Relaxed structures: Fm-3m BaF2(110) on F-43m ZnTe(110)

1 cell of BaF2(110) on 1 of ZnTe(110), with [1-10] along [1-10]; the film is strained by −1.1% and −1.1% in the plane and +1.1% along its normal. The learned potential PET-MAD placed the film on the substrate, for up to three pairs of terminations. DFT then relaxed up to 6 Å on each side of the interface, with the rest of the substrate held and the rest of the film rigid, and the same atoms of each slab alone.

The interface (9 Ba, 18 F, 9 Te and 9 Zn atoms), relaxed in r2SCAN+rVV10:
45
Lattice="4.303 0 0 0 6.0853 0 0 0 50.4" pbc="T T F"
Te 2.148 4.4 6.578
Zn 4.298 5.62 7.306
Zn 2.15 3.059 8.838
Te 4.3 1.528 8.943
Te 2.152 4.547 11.046
Zn 0.001 6.075 11.09
Te 0 1.521 13.213
Zn 2.151 3.043 13.213
Zn 0 0 15.364
Te 2.151 4.564 15.364
Te 0 1.521 17.516
Zn 2.151 3.043 17.516
Te 2.15 4.587 19.64
Zn 4.302 0.023 19.696
Zn 2.149 3.082 21.779
Te 4.301 1.551 21.862
Zn 4.3 5.868 23.822
Te 2.148 4.503 23.956
F 4.299 0.404 25.78
Ba 2.148 1.909 26.24
F 4.299 3.172 26.528
F 2.147 0.406 28.338
Ba 4.299 4.942 28.334
F 2.147 3.429 28.421
F 4.298 0.386 30.553
Ba 2.147 1.925 30.578
F 4.299 3.477 30.558
F 2.146 0.417 32.771
F 2.148 3.433 32.772
Ba 4.298 4.968 32.771
F 4.3 0.391 34.971
Ba 2.147 1.925 34.971
F 4.297 3.46 34.971
F 2.146 0.417 37.17
F 2.148 3.433 37.171
Ba 4.298 4.968 37.171
F 4.299 0.383 39.39
Ba 2.145 1.925 39.36
F 4.298 3.467 39.39
F 2.145 0.431 41.575
F 2.147 3.421 41.574
Ba 4.296 4.968 41.647
F 4.299 0.492 43.746
Ba 2.146 1.924 43.659
F 4.298 3.354 43.736

The strained slab of Fm-3m BaF2(110) alone (9 Ba and 18 F atoms), relaxed in r2SCAN+rVV10:
27
Lattice="4.303 0 0 0 6.0853 0 0 0 30.72" pbc="T T F"
F 4.298 0.494 6.598
F 4.298 3.382 6.601
Ba 2.146 1.939 6.666
Ba 4.297 4.982 8.69
F 2.146 0.448 8.756
F 2.147 3.431 8.757
F 4.298 0.397 10.945
F 4.298 3.481 10.945
Ba 2.146 1.939 10.972
F 2.146 0.431 13.16
F 2.148 3.447 13.16
Ba 4.299 4.981 13.16
F 4.3 0.404 15.36
Ba 2.147 1.939 15.36
F 4.298 3.473 15.359
F 2.146 0.431 17.559
F 2.148 3.447 17.56
Ba 4.299 4.981 17.559
Ba 2.145 1.938 19.749
F 4.299 0.396 19.779
F 4.298 3.481 19.779
F 2.145 0.444 21.964
F 2.147 3.434 21.963
Ba 4.296 4.982 22.036
Ba 2.146 1.938 24.048
F 4.3 0.506 24.135
F 4.298 3.367 24.125
